Relaxed structures from a DFT study of these cases:
- HfCl4 adsorbed on a full inhibitor layer of (dimethylamino)trimethylsilane (bound by SiMe3(NMe2) + H* → SiC3H9* + C2H7N; 2.5 per nm²) on a disordered RuO2 layer on Ru(0001), with 3.8 OH per nm² (a model of ruthenium's native oxide)
- the reaction O-H* + HfCl4 → O-HfCl3* + HCl at a full inhibitor layer of (dimethylamino)trimethylsilane (bound by SiMe3(NMe2) + H* → SiC3H9* + C2H7N; 2.5 per nm²) on a disordered RuO2 layer on Ru(0001), with 3.8 OH per nm² (a model of ruthenium's native oxide)
- the reaction O-[C3H9Si]* + HfCl4 → O-HfCl3* + [C3H9Si]Cl at a full inhibitor layer of (dimethylamino)trimethylsilane (bound by SiMe3(NMe2) + H* → SiC3H9* + C2H7N; 2.5 per nm²) on a disordered RuO2 layer on Ru(0001), with 3.8 OH per nm² (a model of ruthenium's native oxide)
- HfCl4 adsorbed on a full inhibitor layer of (dimethylamino)trimethylsilane (bound by SiMe3(NMe2) + H* → SiC3H9* + C2H7N; 2.5 per nm²), less one molecule per cell, on a disordered RuO2 layer on Ru(0001), with 3.8 OH per nm² (a model of ruthenium's native oxide)
- the reaction HfCl4 → HfCl3* + Cl* at a full inhibitor layer of (dimethylamino)trimethylsilane (bound by SiMe3(NMe2) + H* → SiC3H9* + C2H7N; 2.5 per nm²), less one molecule per cell, on a disordered RuO2 layer on Ru(0001), with 3.8 OH per nm² (a model of ruthenium's native oxide)

They can include metastable forms and reference structures, such as a clean host or a free molecule. Learned potentials proposed many of the starting structures, and made any amorphous part.

A slab (C12Cl4H38HfO35Ru91Si4, net moment 2.4 μB), relaxed in r2SCAN+rVV10 with the first 25 atoms held:
185
Lattice="13.485 0 0 -6.7425 11.6784 0 0 0 30" pbc="T T F"
Ru 1.348 0.779 6
Ru 4.045 0.779 6
Ru 6.742 0.779 6
Ru 9.439 0.779 6
Ru 12.136 0.779 6
Ru 0 3.114 6
Ru 2.697 3.114 6
Ru 5.394 3.114 6
Ru 8.091 3.114 6
Ru 10.788 3.114 6
Ru -1.349 5.45 6
Ru 1.348 5.45 6
Ru 4.045 5.45 6
Ru 6.742 5.45 6
Ru 9.439 5.45 6
Ru -2.697 7.786 6
Ru 0 7.786 6
Ru 2.697 7.786 6
Ru 5.394 7.786 6
Ru 8.091 7.786 6
Ru -4.046 10.121 6
Ru -1.349 10.121 6
Ru 1.348 10.121 6
Ru 4.045 10.121 6
Ru 6.742 10.121 6
Ru 5.386 1.561 8.033
Ru 1.339 3.899 8.027
Ru 4.034 3.903 8.045
Ru 9.43 3.878 8.015
Ru -2.679 6.226 8.02
Ru -0.014 6.244 8.031
Ru -4.043 8.544 8.033
Ru -1.344 8.569 8.047
Ru 1.356 8.569 8.037
Ru 6.742 8.561 8.017
Ru -5.376 10.917 8.04
Ru -2.7 10.889 8.039
Ru 0.005 1.538 8.064
Ru 8.097 1.546 8.068
Ru 10.781 1.545 8.074
Ru 2.668 1.566 8.075
Ru -1.358 3.894 8.055
Ru 6.742 3.88 8.063
Ru 2.731 6.237 8.055
Ru 5.409 6.207 8.075
Ru 8.071 6.236 8.05
Ru 4.072 8.588 8.069
Ru 0.002 10.894 8.06
Ru 2.714 10.889 8.104
Ru 5.394 10.912 8.07
Ru 9.438 5.42 10.025
Ru 1.35 5.525 10.032
Ru 6.679 0.755 10.116
Ru 4.034 0.874 10.108
Ru 5.376 3.091 10.113
Ru 8.095 3.057 10.115
Ru 10.743 3.095 10.057
Ru -0.03 3.185 10.073
Ru 2.609 3.173 10.142
Ru 6.773 5.359 10.147
Ru -2.686 7.739 10.082
Ru 5.426 7.692 10.146
Ru -0.009 7.797 10.108
Ru 2.773 7.79 10.107
Ru 8.167 7.781 10.114
Ru -4.001 10.066 10.097
Ru 6.825 10.257 10.07
Ru 1.305 0.83 10.213
Ru 12.161 0.811 10.181
Ru 9.43 0.853 10.2
Ru -1.298 5.44 10.16
Ru 4.101 5.452 10.163
Ru 1.253 10.028 10.155
Ru -1.301 10.12 10.151
Ru 4.256 10.047 10.281
O 2.616 10.773 11.387
O -0.571 4.269 11.753
O -2.698 9.894 11.782
O 8.848 2.18 11.946
O 9.505 5.098 11.934
O 6.556 0.585 12.047
O 3.986 1.306 11.985
O 1.212 6.079 12.01
O 2.248 3.464 12.119
O 5.688 7.367 12.053
O 8.47 7.665 12.104
O 2.994 7.949 12.082
O 11.873 1.08 12.205
Ru 6.824 8.911 12.243
O 5.075 9.931 12.216
O 1.282 0.989 12.255
O 6.878 4.815 12.28
Ru -3.921 11.492 12.327
Ru 4.117 3.249 12.387
Ru 6.506 11.341 12.397
Ru 6.831 2.476 12.494
O 4.159 5.275 12.462
Ru -0.242 7.497 12.642
Ru -2.984 8.055 12.615
Ru -2.15 5.502 12.683
Ru 1.711 9.395 12.683
Ru -0.798 10.459 12.794
O -5.4 10.247 12.916
Ru 0.848 4.546 13.159
Ru 8.265 5.884 13.216
O 11.002 3.668 13.257
Ru 2.669 6.459 13.283
Ru 5.81 6.009 13.492
O 5.343 2.782 13.605
O -1.402 8.703 13.56
Ru 12.045 2.082 13.816
Ru 9.314 2.8 13.754
O -0.549 5.845 13.753
O -3.38 6.544 13.79
O 1.301 7.843 13.817
O 0.761 10.575 13.813
O -2.46 11.222 13.829
O 0.102 3 14
H 7.739 0.776 14.134
O 7.658 1.748 14.244
O 8.461 4.312 14.291
O 7.16 7.102 14.275
H 3.931 9.692 14.32
O 12.808 0.263 14.404
O 4.3 7.023 14.423
O 2.134 5.006 14.693
O 10.533 1.994 14.918
H 3.077 11.165 14.873
O 5.885 4.885 15.053
H 1.694 0.472 15.168
H -4.149 9.004 15.221
C 3.764 10.369 15.167
H 4.238 6.674 15.324
H 6.701 8.925 15.379
H 2.961 1.669 15.462
Si -2.803 11.093 15.463
C 2.599 0.676 15.747
Si 5.422 11.068 15.678
H -2.522 8.659 15.824
C -3.356 9.361 15.887
H 5.906 0.793 16.024
H 3.292 9.8 15.972
H -0.855 5.335 16.051
C 6.601 9.712 16.128
H -0.471 10.749 16.177
Si 1.635 5.182 16.301
H 8.996 5.442 16.301
H 1.084 7.578 16.311
H 7.59 10.127 16.321
H -0.342 3.673 16.404
C -1.234 11.511 16.36
H 8.153 6.984 16.5
C -0.145 4.726 16.611
Si 6.499 5.112 16.581
H 2.808 7.418 16.606
H 2.316 0.711 16.803
H 7.322 2.81 16.774
H 3.675 3.862 16.836
C 8.167 5.937 16.803
C 1.838 6.968 16.814
H -3.755 9.314 16.905
H 11.363 1.341 17.014
C 12.084 0.536 17.15
H 5.333 7.239 17.097
H 6.259 9.242 17.056
H -0.418 0.982 17.331
H 5.638 2.869 17.291
H 2.197 3.006 17.266
C 6.588 3.404 17.326
C 2.683 3.983 17.273
H -1.396 11.567 17.44
C 5.349 6.241 17.548
H 4.326 5.885 17.646
H -0.329 4.886 17.679
Cl 8.608 0.12 17.938
H 8.366 5.907 17.881
H 1.673 7.044 17.893
H 5.077 11.634 18.038
H 2.798 4.289 18.316
H 6.895 3.474 18.373
Cl 10.236 3.55 18.509
H 5.748 6.369 18.559
Hf 9.394 1.638 19.482
Cl 11.009 0.654 20.801
Cl 7.681 2.212 20.911

A slab (C12H38O35Ru91Si4, net moment 2.3 μB), relaxed in r2SCAN+rVV10 with the first 25 atoms held:
180
Lattice="13.485 0 0 -6.7425 11.6784 0 0 0 27.5" pbc="T T F"
Ru 1.348 0.779 6
Ru 4.045 0.779 6
Ru 6.742 0.779 6
Ru 9.439 0.779 6
Ru 12.136 0.779 6
Ru 0 3.114 6
Ru 2.697 3.114 6
Ru 5.394 3.114 6
Ru 8.091 3.114 6
Ru 10.788 3.114 6
Ru -1.349 5.45 6
Ru 1.348 5.45 6
Ru 4.045 5.45 6
Ru 6.742 5.45 6
Ru 9.439 5.45 6
Ru -2.697 7.786 6
Ru 0 7.786 6
Ru 2.697 7.786 6
Ru 5.394 7.786 6
Ru 8.091 7.786 6
Ru -4.046 10.121 6
Ru -1.349 10.121 6
Ru 1.348 10.121 6
Ru 4.045 10.121 6
Ru 6.742 10.121 6
Ru 5.385 1.562 8.032
Ru 1.339 3.898 8.027
Ru 4.034 3.903 8.045
Ru 9.431 3.878 8.014
Ru -2.679 6.226 8.02
Ru -0.014 6.244 8.031
Ru -4.043 8.544 8.034
Ru -1.345 8.569 8.047
Ru 1.357 8.569 8.036
Ru 6.742 8.561 8.019
Ru -5.376 10.917 8.04
Ru -2.701 10.889 8.039
Ru 0.005 1.537 8.063
Ru 8.096 1.546 8.066
Ru 10.782 1.545 8.074
Ru 2.667 1.567 8.075
Ru -1.359 3.893 8.055
Ru 6.741 3.881 8.062
Ru 2.731 6.237 8.055
Ru 5.409 6.207 8.076
Ru 8.071 6.237 8.051
Ru 4.073 8.588 8.07
Ru 0.002 10.894 8.058
Ru 2.714 10.888 8.103
Ru 5.394 10.912 8.071
Ru 9.437 5.421 10.024
Ru 1.35 5.525 10.031
Ru 6.678 0.755 10.114
Ru 4.034 0.873 10.106
Ru 5.373 3.092 10.112
Ru 8.096 3.058 10.111
Ru 10.744 3.095 10.057
Ru -0.029 3.184 10.073
Ru 2.609 3.174 10.144
Ru 6.773 5.359 10.146
Ru -2.686 7.739 10.085
Ru -0.008 7.797 10.106
Ru 2.773 7.789 10.108
Ru 8.165 7.781 10.116
Ru -3.999 10.065 10.099
Ru -1.301 10.122 10.15
Ru 6.825 10.258 10.074
Ru 1.305 0.832 10.213
Ru 12.161 0.81 10.182
Ru 9.43 0.852 10.197
Ru -1.297 5.439 10.158
Ru 4.101 5.452 10.163
Ru 5.425 7.69 10.151
Ru 1.252 10.029 10.153
Ru 4.256 10.047 10.281
O 2.616 10.773 11.385
O -0.562 4.266 11.751
O -2.708 9.897 11.784
O 8.844 2.175 11.933
O 9.499 5.101 11.932
O 6.555 0.582 12.042
O 3.984 1.301 11.984
O 1.214 6.081 12.009
O 2.246 3.464 12.123
O 5.686 7.366 12.063
O 8.459 7.664 12.111
O 2.997 7.948 12.083
O 11.865 1.075 12.206
Ru 6.816 8.913 12.246
O 5.069 9.93 12.22
O 1.276 0.99 12.257
O 6.878 4.814 12.279
Ru -3.926 11.493 12.332
Ru 4.115 3.246 12.387
Ru 6.499 11.339 12.403
Ru 6.829 2.472 12.488
O 4.159 5.273 12.466
Ru -0.242 7.5 12.637
Ru -2.994 8.059 12.616
Ru -2.154 5.504 12.678
Ru 1.712 9.394 12.678
Ru -0.802 10.457 12.79
O -5.406 10.246 12.92
O 11.002 3.665 13.239
Ru 0.847 4.55 13.161
Ru 8.263 5.882 13.22
Ru 2.668 6.46 13.285
Ru 5.812 6 13.498
O 5.34 2.767 13.6
O -1.406 8.7 13.555
Ru 9.316 2.797 13.738
O -0.553 5.849 13.744
Ru 12.048 2.084 13.812
O -3.381 6.542 13.789
O 1.3 7.845 13.815
O 0.759 10.575 13.804
O -2.456 11.22 13.835
O 0.099 3.008 14.009
H 7.742 0.771 14.119
O 7.662 1.743 14.234
O 8.462 4.305 14.281
O 7.162 7.081 14.302
O 12.804 0.272 14.416
O 4.302 7.012 14.431
H 3.927 9.618 14.386
O 2.117 5.027 14.707
H 3.115 11.174 14.723
O 10.535 2 14.906
O 5.882 4.842 15.03
C 3.743 10.387 15.145
H 1.751 0.514 15.228
H -4.205 9.027 15.199
H 4.237 6.667 15.333
H 6.703 8.967 15.401
H 3.057 1.666 15.534
Si -2.78 11.06 15.47
Si 5.391 11.093 15.689
C 2.668 0.68 15.803
H -2.587 8.609 15.784
C -3.393 9.34 15.864
H 5.99 0.667 16.03
H 3.195 9.929 15.973
H -0.887 5.512 16.07
C 6.569 9.74 16.159
H -0.456 10.607 16.166
H -0.45 3.813 16.332
Si 1.594 5.236 16.303
H 1.113 7.646 16.295
H 8.329 6.675 16.426
H 7.548 10.164 16.389
C -1.185 11.398 16.36
H 8.987 5.035 16.489
C -0.205 4.843 16.595
Si 6.468 4.995 16.578
H 2.829 7.443 16.612
H 7.15 2.655 16.755
C 1.844 7.018 16.81
H 2.396 0.702 16.863
H 3.588 3.876 16.907
C 8.19 5.682 16.854
H -3.787 9.29 16.884
H 11.21 1.302 17.067
H 5.438 7.192 17.075
H 6.206 9.251 17.068
C 11.998 0.557 17.16
H 5.448 2.794 17.183
H -0.536 1.076 17.312
H 2.081 3.046 17.277
C 6.422 3.273 17.287
C 2.583 4.014 17.306
H -1.343 11.456 17.44
C 5.365 6.193 17.517
H 4.316 5.905 17.562
H -0.378 4.954 17.671
H 8.303 5.772 17.94
H 1.667 7.102 17.887
H 5.06 11.643 18.059
H 6.689 3.279 18.347
H 2.666 4.317 18.353
H 5.72 6.282 18.547

A slab (C12Cl4H38HfO35Ru91Si4, net moment 1.5 μB), relaxed in r2SCAN+rVV10 with the first 25 atoms held:
185
Lattice="13.485 0 0 -6.7425 11.6784 0 0 0 30" pbc="T T F"
Ru 1.348 0.779 6
Ru 4.045 0.779 6
Ru 6.742 0.779 6
Ru 9.439 0.779 6
Ru 12.136 0.779 6
Ru 0 3.114 6
Ru 2.697 3.114 6
Ru 5.394 3.114 6
Ru 8.091 3.114 6
Ru 10.788 3.114 6
Ru -1.349 5.45 6
Ru 1.348 5.45 6
Ru 4.045 5.45 6
Ru 6.742 5.45 6
Ru 9.439 5.45 6
Ru -2.697 7.786 6
Ru 0 7.786 6
Ru 2.697 7.786 6
Ru 5.394 7.786 6
Ru 8.091 7.786 6
Ru -4.046 10.121 6
Ru -1.349 10.121 6
Ru 1.348 10.121 6
Ru 4.045 10.121 6
Ru 6.742 10.121 6
Ru 5.392 1.56 8.029
Ru 1.334 3.9 8.03
Ru 4.037 3.906 8.038
Ru 9.431 3.877 8.015
Ru -2.681 6.226 8.012
Ru -0.013 6.247 8.037
Ru 8.069 6.236 8.048
Ru -4.044 8.543 8.023
Ru -1.339 8.57 8.047
Ru 1.355 8.567 8.045
Ru 6.74 8.562 8.023
Ru -5.378 10.914 8.043
Ru -2.699 10.888 8.036
Ru -0.003 1.546 8.061
Ru 8.097 1.546 8.068
Ru 10.784 1.541 8.081
Ru 2.676 1.567 8.064
Ru -1.358 3.897 8.057
Ru 6.742 3.881 8.06
Ru 2.73 6.242 8.064
Ru 5.409 6.207 8.074
Ru 4.067 8.585 8.077
Ru 0.002 10.895 8.061
Ru 2.714 10.89 8.098
Ru 5.394 10.915 8.071
Ru 9.438 5.424 10.02
Ru 1.347 5.523 10.042
Ru 6.682 0.748 10.131
Ru 4.042 0.872 10.105
Ru 5.361 3.093 10.101
Ru 8.1 3.058 10.111
Ru 10.746 3.093 10.062
Ru -0.037 3.184 10.08
Ru 2.617 3.174 10.124
Ru 6.774 5.356 10.146
Ru -2.684 7.743 10.064
Ru -0.012 7.798 10.126
Ru 2.771 7.786 10.138
Ru 8.177 7.778 10.11
Ru -4.024 10.079 10.08
Ru 6.819 10.274 10.081
Ru 1.313 0.83 10.161
Ru 12.167 0.81 10.202
Ru 9.43 0.852 10.203
Ru 4.103 5.447 10.162
Ru -1.304 5.455 10.158
Ru 5.416 7.683 10.152
Ru 1.252 10.026 10.16
Ru -1.307 10.109 10.151
Ru 4.255 10.037 10.277
O 2.622 10.772 11.369
O -0.599 4.324 11.74
O -2.62 9.87 11.799
O 8.842 2.171 11.923
O 9.53 5.097 11.927
O 3.993 1.303 11.971
O 1.221 6.097 12.038
O 6.588 0.535 12.058
O 2.242 3.446 12.077
O 5.694 7.334 12.063
O 8.491 7.647 12.098
O 2.984 7.918 12.117
O 1.271 0.935 12.183
Ru 6.839 8.88 12.227
O 5.091 9.877 12.187
O 11.869 1.031 12.258
O 6.89 4.798 12.272
Ru -3.911 11.466 12.272
Ru 4.115 3.241 12.379
O 4.149 5.264 12.45
Ru 6.488 11.3 12.429
Ru 6.824 2.449 12.467
Ru -2.963 8.016 12.603
Ru -2.125 5.493 12.694
Ru -0.235 7.509 12.719
Ru 1.745 9.4 12.703
Ru -0.838 10.385 12.791
O -5.387 10.232 12.864
Ru 0.864 4.527 13.118
O 11.006 3.618 13.204
Ru 8.281 5.877 13.204
Ru 2.678 6.409 13.323
Ru 5.823 5.978 13.511
O 5.35 2.775 13.588
O -1.443 8.68 13.614
Ru 9.318 2.795 13.737
O -0.532 5.812 13.788
O -3.379 6.528 13.793
O -2.422 11.244 13.813
Ru 12.04 2.047 13.863
O 0.11 2.95 13.871
O 1.306 7.93 13.983
O 0.679 10.534 13.971
H 7.701 0.805 14.179
O 7.645 1.783 14.212
O 8.502 4.314 14.277
O 7.166 7.1 14.26
H 2.949 1.885 14.424
Cl 3.389 10.027 14.382
H 1.483 0.895 14.481
O 4.294 6.936 14.464
H 4.384 7.904 14.507
O 12.826 0.3 14.567
O 2.251 4.727 14.582
O 10.512 2.004 14.927
C 2.412 1.12 14.994
O 5.981 4.859 15.036
H 6.235 9.201 14.967
H -4.825 9.501 15.106
Si -3.168 11.367 15.314
H -3.173 8.927 15.397
C -3.91 9.688 15.67
Hf 1.297 9.614 15.804
H 2.142 1.572 15.942
C 6.07 9.521 15.999
H -0.592 4.415 16.08
Si 6.03 11.383 16.149
Si 1.882 4.572 16.228
H 0.091 2.791 16.329
H 3.994 3.279 16.343
H 8.351 6.925 16.315
H 5.137 9.079 16.348
H 5.25 1.108 16.438
H 9.126 5.334 16.373
H 0.903 6.752 16.45
H 2.676 6.847 16.446
H 10.349 0.277 16.606
H 7.292 2.75 16.568
C 0.196 3.845 16.578
Si 6.617 5.103 16.581
Cl -0.701 8.674 16.593
H 6.883 9.097 16.59
Cl 7.816 0.077 16.694
C 4.633 0.255 16.719
C 8.295 5.928 16.75
H -4.125 9.536 16.73
C 1.819 6.3 16.83
C 11.317 0.39 17.077
C 3.227 3.581 17.057
H -1.478 11.163 17.149
H -5.097 11.424 17.144
H 4.424 6.14 17.245
H 11.468 1.453 17.283
C 6.805 3.398 17.298
C 0.659 0.14 17.358
H 3.939 0.59 17.496
H 2.835 2.683 17.536
H 5.773 7.234 17.499
H 0.737 1.204 17.585
H 5.865 2.931 17.587
C 5.459 6.193 17.567
Cl 2.823 9.148 17.563
H 0.045 3.953 17.658
H 3.709 4.177 17.833
H 8.428 6.034 17.834
H 1.816 6.407 17.916
H 4.539 11.549 18.039
H 7.444 3.444 18.184
H -6.426 11.328 18.277
H 5.503 5.903 18.622

A slab (C12Cl4H38HfO35Ru91Si4, net moment 0.5 μB), relaxed in r2SCAN+rVV10 with the first 25 atoms held:
185
Lattice="13.485 0 0 -6.7425 11.6784 0 0 0 30" pbc="T T F"
Ru 1.348 0.779 6
Ru 4.045 0.779 6
Ru 6.742 0.779 6
Ru 9.439 0.779 6
Ru 12.136 0.779 6
Ru 0 3.114 6
Ru 2.697 3.114 6
Ru 5.394 3.114 6
Ru 8.091 3.114 6
Ru 10.788 3.114 6
Ru -1.349 5.45 6
Ru 1.348 5.45 6
Ru 4.045 5.45 6
Ru 6.742 5.45 6
Ru 9.439 5.45 6
Ru -2.697 7.786 6
Ru 0 7.786 6
Ru 2.697 7.786 6
Ru 5.394 7.786 6
Ru 8.091 7.786 6
Ru -4.046 10.121 6
Ru -1.349 10.121 6
Ru 1.348 10.121 6
Ru 4.045 10.121 6
Ru 6.742 10.121 6
Ru 5.39 1.558 8.039
Ru -1.344 3.905 8.043
Ru 1.339 3.895 8.027
Ru 4.025 3.902 8.032
Ru 9.43 3.877 8.003
Ru -2.676 6.222 8.032
Ru -0.025 6.241 8.037
Ru 2.723 6.237 8.047
Ru 8.07 6.234 8.041
Ru -4.042 8.541 8.024
Ru -1.345 8.566 8.038
Ru 1.354 8.58 8.032
Ru 6.736 8.558 8.024
Ru -5.385 10.918 8.035
Ru -2.704 10.897 8.033
Ru 0.001 1.543 8.072
Ru 10.795 1.531 8.07
Ru 2.676 1.571 8.079
Ru 8.098 1.559 8.094
Ru 6.748 3.874 8.052
Ru 5.398 6.212 8.071
Ru 4.071 8.588 8.069
Ru 0.008 10.902 8.055
Ru 2.71 10.886 8.089
Ru 5.393 10.919 8.068
Ru 9.432 5.42 10.023
Ru 1.34 5.511 10.028
Ru 4.029 0.861 10.12
Ru 5.409 3.076 10.104
Ru 10.721 3.063 10.054
Ru -0.038 3.188 10.078
Ru 6.758 5.366 10.123
Ru -2.695 7.733 10.077
Ru 0.001 7.807 10.104
Ru 2.755 7.782 10.096
Ru 8.164 7.769 10.104
Ru -4.023 10.074 10.07
Ru -1.315 10.125 10.128
Ru 6.812 10.272 10.067
Ru 6.659 0.738 10.156
Ru 1.335 0.822 10.179
Ru 9.464 0.847 10.222
Ru 12.201 0.844 10.244
Ru 8.157 3.058 10.224
Ru 2.593 3.176 10.153
Ru -1.312 5.449 10.23
Ru 4.09 5.433 10.158
Ru 5.404 7.682 10.153
Ru 1.248 10.039 10.158
Ru 4.237 10.053 10.28
O 2.599 10.779 11.382
O 9.571 2.464 11.676
O -0.661 4.177 11.794
O -2.729 9.803 11.759
O 9.53 5.09 11.93
O 6.285 0.585 12.04
O 3.938 1.274 12.036
O 1.189 5.971 12.003
O 2.946 7.904 12.048
O 2.216 3.436 12.136
O 5.625 7.346 12.07
O 8.426 7.639 12.091
O 1.301 0.953 12.222
O 12.058 1.192 12.231
O 6.776 4.821 12.181
Ru 6.783 8.886 12.211
O 5.061 9.939 12.185
Ru 6.589 2.518 12.281
Ru -3.937 11.441 12.326
Ru 4.108 3.177 12.388
Ru 6.485 11.349 12.378
O 4.128 5.215 12.478
Ru -0.271 7.409 12.574
Ru -3.035 7.969 12.595
Ru 1.662 9.339 12.676
Ru -0.939 10.392 12.743
Ru -2.168 5.424 12.771
O -5.438 10.226 12.823
Ru 8.218 5.827 13.147
Ru 0.796 4.438 13.191
Ru 2.641 6.416 13.262
Ru 5.761 5.979 13.497
O -1.43 8.607 13.499
O 7.917 1.618 13.567
Ru 9.482 2.691 13.78
O 5.38 2.803 13.84
O 11.075 3.788 13.808
O -0.534 5.813 13.759
O -3.441 6.5 13.811
O 1.225 7.781 13.767
O 0.607 10.551 13.849
O 8.328 4.144 13.947
O -2.588 11.018 13.852
Ru 11.969 1.97 14.085
O 0.109 2.967 14.053
O 10.278 0.89 14.16
O 7.183 7.021 14.258
O 4.261 6.978 14.409
Cl 3.211 9.796 14.403
O 13.088 0.338 14.536
H 5.465 2.028 14.47
O 2.066 5.068 14.706
Hf 8.484 0.18 14.978
H -4.306 8.645 14.979
O 5.818 4.946 15.121
H -5.455 9.966 15.175
H 4.191 6.649 15.318
H 3.797 1.522 15.409
C -4.508 9.569 15.533
Si -3.047 10.738 15.453
H 2.153 0.963 15.619
H 5.56 9.537 15.713
C 3.184 0.793 15.934
Cl 6.273 0.9 15.861
H 11.538 2.578 15.872
H -0.766 9.791 15.896
H -0.785 4.49 15.956
Cl 9.07 2.56 16.115
H 8.855 5.287 16.103
Si 12.895 0.184 16.191
Si 1.524 5.44 16.28
H -0.828 6.218 16.262
H 1.214 7.873 16.259
C -1.731 9.806 16.4
C -0.321 5.29 16.529
H 2.917 7.593 16.544
H -2.064 8.773 16.531
C 12.078 1.863 16.554
H 8.266 6.88 16.589
H -4.633 9.258 16.576
C 5.383 10.21 16.556
Si 6.392 5.255 16.655
C 1.923 7.201 16.748
C 8.177 5.809 16.774
H 5.38 7.556 16.845
H 4.313 10.228 16.754
H 3.27 1.003 16.999
H -0.626 2.488 16.987
H 2.058 3.167 17.003
H 3.469 4.194 17.17
Cl 2.027 11.033 17.233
H 11.276 1.719 17.281
C 2.389 4.161 17.313
H 5.243 3.164 17.412
C 5.397 6.641 17.44
H 5.878 9.789 17.433
H -1.569 10.251 17.384
C 0.704 0.277 17.539
H 1.233 1.22 17.632
H -0.501 5.096 17.591
H -5.33 11.132 17.582
H 6.967 3.06 17.684
C 6.118 3.74 17.711
H 4.372 6.356 17.684
H 8.508 5.607 17.799
H 1.763 7.293 17.828
H 0.056 0.181 18.422
H 2.176 4.28 18.378
H 5.887 6.893 18.386
H 5.97 4.065 18.745

A slab (C12Cl3H37HfO35Ru91Si4, net moment 3 μB), relaxed in r2SCAN+rVV10 with the first 25 atoms held:
183
Lattice="13.485 0 0 -6.7425 11.6784 0 0 0 30" pbc="T T F"
Ru 1.348 0.779 6
Ru 4.045 0.779 6
Ru 6.742 0.779 6
Ru 9.439 0.779 6
Ru 12.136 0.779 6
Ru 0 3.114 6
Ru 2.697 3.114 6
Ru 5.394 3.114 6
Ru 8.091 3.114 6
Ru 10.788 3.114 6
Ru -1.349 5.45 6
Ru 1.348 5.45 6
Ru 4.045 5.45 6
Ru 6.742 5.45 6
Ru 9.439 5.45 6
Ru -2.697 7.786 6
Ru 0 7.786 6
Ru 2.697 7.786 6
Ru 5.394 7.786 6
Ru 8.091 7.786 6
Ru -4.046 10.121 6
Ru -1.349 10.121 6
Ru 1.348 10.121 6
Ru 4.045 10.121 6
Ru 6.742 10.121 6
Ru 5.392 1.559 8.044
Ru 1.345 3.897 8.026
Ru 9.429 3.872 8.024
Ru -2.679 6.232 8.014
Ru -0.012 6.247 8.025
Ru 8.071 6.241 8.043
Ru -4.042 8.536 8.016
Ru 1.357 8.578 8.042
Ru 6.742 8.557 8.009
Ru -5.39 10.92 8.02
Ru -2.691 10.897 8.033
Ru 0.009 1.549 8.057
Ru 8.096 1.545 8.078
Ru 10.775 1.55 8.087
Ru 2.678 1.563 8.077
Ru -1.36 3.895 8.052
Ru 4.043 3.899 8.06
Ru 6.737 3.878 8.053
Ru 2.737 6.24 8.053
Ru 5.408 6.209 8.071
Ru -1.342 8.576 8.06
Ru 4.07 8.594 8.07
Ru -0.01 10.889 8.09
Ru 2.707 10.894 8.108
Ru 5.383 10.91 8.052
Ru 9.441 5.435 10.005
Ru 1.358 5.515 10.021
Ru -4.062 10.128 10.021
Ru 6.689 0.749 10.15
Ru 4.041 0.848 10.131
Ru 12.173 0.844 10.15
Ru 5.373 3.08 10.133
Ru 8.115 3.059 10.125
Ru 10.757 3.106 10.082
Ru -0.02 3.196 10.064
Ru 2.629 3.17 10.133
Ru -1.292 5.445 10.147
Ru 6.78 5.366 10.137
Ru 5.432 7.7 10.139
Ru -2.681 7.779 10.088
Ru 0.001 7.796 10.111
Ru 2.785 7.778 10.115
Ru 8.184 7.801 10.108
Ru 6.802 10.245 10.05
Ru 1.323 0.803 10.188
Ru 9.423 0.846 10.214
Ru 4.109 5.438 10.159
Ru 1.255 10.015 10.209
Ru -1.352 10.073 10.211
Ru 4.244 10.056 10.272
O 2.65 10.774 11.39
O -0.547 4.29 11.727
O 9.55 5.215 11.902
O 8.703 2.361 11.96
O 1.277 5.993 12.008
O 5.672 7.375 12.046
O -2.418 10.07 12.032
O 6.607 0.544 12.093
O 4.021 1.173 12.059
O 12.146 1.198 12.104
O 2.303 3.42 12.123
O 3.062 7.839 12.072
O 8.559 7.756 12.08
O 1.304 0.985 12.225
O 6.906 4.902 12.223
Ru 6.842 8.899 12.238
O 5.108 9.96 12.182
Ru -3.943 11.398 12.25
Ru 6.549 11.356 12.378
Ru 4.17 3.132 12.454
O 4.232 5.172 12.454
Ru 6.807 2.38 12.624
Ru -0.134 7.445 12.636
Ru -2.87 8.135 12.609
Ru -2.105 5.548 12.66
Ru 1.891 9.288 12.741
Ru -0.599 10.383 12.83
O -5.395 10.223 12.939
O 10.988 3.593 12.998
Ru 0.869 4.468 13.155
Ru 8.291 5.978 13.153
Ru 2.736 6.342 13.28
Ru 5.844 6.011 13.472
O -1.256 8.635 13.596
O -0.504 5.807 13.749
O -3.335 6.625 13.747
O 10.25 0.971 13.764
Ru 11.927 2.064 13.837
O 5.338 2.701 13.75
Ru 9.412 2.836 13.815
O 1.387 7.739 13.83
O 0.021 3.018 13.947
O 0.97 10.561 13.924
O 8.532 4.408 14.136
O 7.168 7.191 14.202
O 7.766 1.728 14.34
O -1.597 11.139 14.317
O 12.835 0.315 14.381
O 4.323 6.898 14.438
Cl 3.539 9.747 14.626
O 2.22 4.886 14.664
H 2.516 0.073 14.753
Hf 8.879 0.162 14.902
O 6.015 4.921 15.046
H 1.882 1.685 15.103
H -4.034 9.595 15.148
H 4.272 6.561 15.344
H 7.099 9.214 15.38
C 1.941 0.659 15.476
Si 0.217 0.02 15.779
Cl 10.77 2.954 15.8
H -2.975 8.322 15.762
H -0.227 8.497 15.77
Si -1.758 10.464 15.836
C -3.279 9.364 15.902
H -0.325 3.998 16.185
H 9.228 5.364 16.184
H 1.738 7.584 16.208
C 6.791 9.89 16.178
Si 1.875 5.126 16.308
H -0.527 5.74 16.304
H 8.421 6.934 16.302
H 2.518 0.665 16.4
C -0.378 9.351 16.43
H 5.738 9.69 16.397
H 4.621 1.169 16.463
H 7.202 2.69 16.514
Si 6.731 5.1 16.547
H 0.582 9.837 16.603
H 3.867 3.723 16.72
C 0.068 4.896 16.656
C 8.419 5.907 16.669
C 2.275 6.871 16.835
H 3.315 7.185 16.878
H -3.772 9.426 16.876
C 4.948 0.267 16.982
H -0.348 2.042 17.147
H 2.385 2.863 17.135
H 7.369 9.636 17.07
C -0.478 0.962 17.228
C 2.885 3.832 17.186
H 5.576 7.215 17.198
Cl 8.96 0.24 17.262
C 6.818 3.386 17.261
H 5.958 0.454 17.356
H 11.949 0.754 17.395
H -0.705 8.962 17.403
H 5.843 3.019 17.584
C 5.663 6.208 17.619
H -0.077 4.8 17.736
H 8.64 5.942 17.743
H 4.302 0.107 17.85
H 4.668 5.811 17.81
H 1.883 6.978 17.853
H 0.068 0.633 18.118
H 7.49 3.365 18.124
H 3.028 4.076 18.242
H 6.16 6.317 18.587
